Relaxed surfaces of HfLiCdB3 (P-3m1)

Miller indices refer to the conventional cell with roughly a = 3.1 Å, c = 17.4 Å. A slab's termination, or an adsorbate's site, needn't be the most stable one. Unless it was free, the lattice is the bulk crystal's, which may come from another functional.

A (0001) slab (6 B, 2 Cd, 2 Hf and 2 Li atoms), relaxed in r2SCAN:
12
Lattice="3.1019 0 0 -1.551 2.6864 0 0 0 30.1352" pbc="T T F"
Cd 1.551 0.895 7.658
Li 0 0 10.174
B 1.551 0.895 11.6
B 0 1.791 11.608
Hf 0 0 13.313
B 1.551 0.895 15.067
B 0 1.791 15.068
Hf 0 0 16.822
B 1.551 0.895 18.528
B 0 1.791 18.535
Li 0 0 19.961
Cd 0 1.791 22.477
